Relaxed structures: CaAg2S2

Films of CaAg2S2 with (11-20) faces were cut to different thicknesses. Each has the bulk's composition, and bare surfaces. Indices refer to the conventional cell of the ordered crystal (P-3m1). The in-plane lattice was held at the bulk's, and all atoms relaxed.

CaAg2S2 (P-3m1), relaxed in LDA+SOC (our DFT code):
{"group": "P-3m1", "cell": {"a": 4.074, "c": 6.624}, "sites": [["Ag", "2d", "1/3", "2/3", 0.3757], ["Ca", "1a", 0, 0, 0], ["S", "2d", "1/3", "2/3", 0.773]]}

The (11-20) surface of CaAg2S2 (P-3m1), 4.1 Å film, relaxed in HSE06 (our DFT code):
10
Lattice="6.8448 0 0 0 7.2714 0 0 0 15.0642" pbc="T T F"
S 1.592 1.339 6.431
S 5.253 5.932 6.431
Ag 4.267 1.071 6.676
Ag 2.578 6.2 6.676
Ca 0 3.636 6.886
Ca 0 0 8.178
Ag 2.578 2.565 8.388
Ag 4.267 4.707 8.388
S 5.253 2.296 8.633
S 1.592 4.975 8.633

The (11-20) surface of CaAg2S2 (P-3m1), 4.1 Å film, relaxed in PBEsol (VASP):
10
Lattice="6.7123 0 0 0 7.1534 0 0 0 15.0642" pbc="T T F"
S 1.547 1.263 6.39
S 5.165 5.89 6.39
Ag 4.226 1.025 6.809
Ca 0 3.577 6.827
Ag 2.487 6.128 6.809
Ca 0 0 8.238
Ag 2.487 2.552 8.255
Ag 4.226 4.602 8.255
S 5.165 2.314 8.674
S 1.547 4.84 8.674

The (11-20) surface of CaAg2S2 (P-3m1), 4.1 Å film, relaxed in r2SCAN (our DFT code):
10
Lattice="6.8627 0 0 0 7.2319 0 0 0 15.0642" pbc="T T F"
S 1.58 1.313 6.404
S 5.283 5.919 6.404
Ag 4.289 1.045 6.75
Ag 2.574 6.187 6.75
Ca 0 3.616 6.864
Ca 0 0 8.2
Ag 2.574 2.571 8.315
Ag 4.289 4.66 8.315
S 5.283 2.303 8.66
S 1.58 4.929 8.66

The (11-20) surface of CaAg2S2 (P-3m1), 4.1 Å film, relaxed in LDA+SOC (our DFT code):
10
Lattice="6.6236 0 0 0 7.0571 0 0 0 15.0642" pbc="T T F"
S 1.516 1.234 6.394
S 5.108 5.823 6.394
Ag 4.178 1.007 6.839
Ca 0 3.529 6.815
Ag 2.446 6.05 6.839
Ca 0 0 8.249
Ag 2.446 2.522 8.225
Ag 4.178 4.535 8.225
S 5.108 2.294 8.67
S 1.516 4.763 8.67

The (11-20) surface of CaAg2S2 (P-3m1), 6.2 Å film, relaxed in HSE06 (our DFT code):
15
Lattice="6.8448 0 0 0 7.2714 0 0 0 17.1284" pbc="T T F"
S 1.593 1.295 6.387
S 5.251 5.976 6.387
Ca 0 3.636 6.636
Ag 4.199 1.106 6.69
Ag 2.645 6.165 6.69
Ca 0 0 8.564
Ag 2.36 2.352 8.564
S 5.33 2.423 8.564
S 1.514 4.848 8.564
Ag 4.484 4.919 8.564
Ag 4.199 1.106 10.438
Ag 2.645 6.165 10.438
Ca 0 3.636 10.492
S 1.593 1.295 10.741
S 5.251 5.976 10.741

The (11-20) surface of CaAg2S2 (P-3m1), 6.2 Å film, relaxed in PBEsol (VASP):
15
Lattice="6.7123 0 0 0 7.1534 0 0 0 17.1284" pbc="T T F"
S 1.58 1.235 6.384
S 5.133 5.918 6.384
Ca 0 3.577 6.596
Ag 4.117 1.096 6.842
Ag 2.595 6.057 6.842
Ca 0 0 8.564
Ag 2.219 2.28 8.564
S 5.252 2.442 8.564
S 1.461 4.712 8.564
Ag 4.493 4.873 8.564
Ag 4.117 1.096 10.286
Ag 2.595 6.057 10.286
Ca 0 3.577 10.532
S 1.58 1.235 10.745
S 5.133 5.918 10.745

The (11-20) surface of CaAg2S2 (P-3m1), 6.2 Å film, relaxed in r2SCAN (our DFT code):
15
Lattice="6.8627 0 0 0 7.2319 0 0 0 17.1284" pbc="T T F"
S 1.591 1.268 6.383
S 5.271 5.964 6.383
Ca 0 3.616 6.601
Ag 4.164 1.124 6.781
Ag 2.698 6.108 6.781
Ca 0 0 8.564
Ag 2.32 2.345 8.564
S 5.385 2.424 8.564
S 1.478 4.808 8.564
Ag 4.543 4.886 8.564
Ag 4.164 1.124 10.347
Ag 2.698 6.108 10.347
Ca 0 3.616 10.528
S 1.591 1.268 10.746
S 5.271 5.964 10.746

The (11-20) surface of CaAg2S2 (P-3m1), 6.2 Å film, relaxed in LDA+SOC (our DFT code):
15
Lattice="6.6236 0 0 0 7.0571 0 0 0 17.1284" pbc="T T F"
S 1.555 1.207 6.411
S 5.068 5.85 6.411
Ca 0 3.529 6.601
Ag 4.063 1.086 6.887
Ag 2.56 5.971 6.887
Ca 0 0 8.564
Ag 2.187 2.264 8.564
S 5.201 2.418 8.564
S 1.423 4.639 8.564
Ag 4.437 4.793 8.564
Ag 4.063 1.086 10.242
Ag 2.56 5.971 10.242
Ca 0 3.529 10.528
S 1.555 1.207 10.718
S 5.068 5.85 10.718

The (11-20) surface of CaAg2S2 (P-3m1), 8.3 Å film, relaxed in HSE06 (our DFT code):
20
Lattice="6.8448 0 0 0 7.2714 0 0 0 19.1927" pbc="T T F"
S 1.598 1.312 6.402
S 5.247 5.959 6.402
Ag 4.228 1.089 6.647
Ag 2.616 6.183 6.647
Ca 0 3.636 6.689
Ca 0 0 8.367
Ag 2.509 2.425 8.532
S 5.306 2.407 8.542
Ag 4.336 4.847 8.532
S 1.539 4.865 8.542
S 1.539 1.229 10.65
Ag 4.336 1.211 10.661
S 5.306 6.043 10.65
Ag 2.509 6.06 10.661
Ca 0 3.636 10.826
Ca 0 0 12.504
Ag 2.616 2.547 12.545
Ag 4.228 4.724 12.545
S 5.247 2.323 12.791
S 1.598 4.948 12.791

The (11-20) surface of CaAg2S2 (P-3m1), 8.3 Å film, relaxed in PBEsol (VASP):
20
Lattice="6.7123 0 0 0 7.1534 0 0 0 19.1927" pbc="T T F"
S 1.589 1.278 6.42
S 5.123 5.876 6.42
Ca 0 3.577 6.688
Ag 4.172 1.055 6.784
Ag 2.541 6.099 6.784
Ca 0 0 8.392
Ag 2.441 2.373 8.554
S 5.207 2.402 8.579
S 1.505 4.752 8.579
Ag 4.271 4.78 8.554
S 1.505 1.175 10.614
Ag 4.271 1.203 10.639
Ag 2.441 5.95 10.639
S 5.207 5.978 10.614
Ca 0 3.577 10.8
Ag 2.541 2.522 12.408
Ag 4.172 4.631 12.408
Ca 0 0 12.505
S 5.123 2.299 12.772
S 1.589 4.854 12.772

The (11-20) surface of CaAg2S2 (P-3m1), 8.3 Å film, relaxed in r2SCAN (our DFT code):
20
Lattice="6.8627 0 0 0 7.2319 0 0 0 19.1927" pbc="T T F"
S 1.605 1.304 6.409
S 5.258 5.928 6.409
Ag 4.236 1.073 6.724
Ca 0 3.616 6.676
Ag 2.627 6.159 6.724
Ca 0 0 8.372
Ag 2.537 2.413 8.545
Ag 4.326 4.819 8.545
S 5.341 2.409 8.561
S 1.522 4.823 8.561
S 1.522 1.207 10.631
Ag 4.326 1.203 10.648
Ag 2.537 6.029 10.648
S 5.341 6.024 10.631
Ca 0 3.616 10.821
Ca 0 0 12.516
Ag 2.627 2.543 12.469
Ag 4.236 4.689 12.469
S 5.258 2.312 12.784
S 1.605 4.92 12.784

The (11-20) surface of CaAg2S2 (P-3m1), 8.3 Å film, relaxed in LDA+SOC (our DFT code):
20
Lattice="6.6236 0 0 0 7.0571 0 0 0 19.1927" pbc="T T F"
S 1.569 1.258 6.461
S 5.055 5.799 6.461
Ca 0 3.529 6.71
Ag 4.123 1.04 6.84
Ag 2.501 6.017 6.84
Ca 0 0 8.414
Ag 2.41 2.342 8.578
S 5.149 2.378 8.596
S 1.474 4.679 8.596
Ag 4.213 4.715 8.578
S 1.474 1.15 10.596
Ag 4.213 1.186 10.615
Ag 2.41 5.871 10.615
S 5.149 5.907 10.596
Ca 0 3.529 10.779
Ag 2.501 2.489 12.353
Ag 4.123 4.568 12.353
Ca 0 0 12.482
S 5.055 2.27 12.732
S 1.569 4.787 12.732

The (11-20) surface of CaAg2S2 (P-3m1), 10.3 Å film, relaxed in LDA+SOC (our DFT code):
25
Lattice="6.6236 0 0 0 7.0571 0 0 0 21.2569" pbc="T T F"
S 1.561 1.252 6.461
S 5.062 5.806 6.461
Ca 0 3.529 6.715
Ag 4.114 1.043 6.851
Ag 2.509 6.014 6.851
Ca 0 0 8.469
Ag 2.371 2.332 8.582
S 5.138 2.369 8.611
S 1.486 4.688 8.611
Ag 4.253 4.725 8.582
S 1.484 1.135 10.628
Ag 4.072 1.214 10.628
Ca 0 3.529 10.628
Ag 2.551 5.843 10.628
S 5.14 5.923 10.628
S 5.138 2.369 12.646
S 1.486 4.688 12.646
Ag 2.371 2.332 12.675
Ag 4.253 4.725 12.675
Ca 0 0 12.788
Ag 4.114 1.043 14.406
Ag 2.509 6.014 14.406
Ca 0 3.529 14.542
S 1.561 1.252 14.796
S 5.062 5.806 14.796
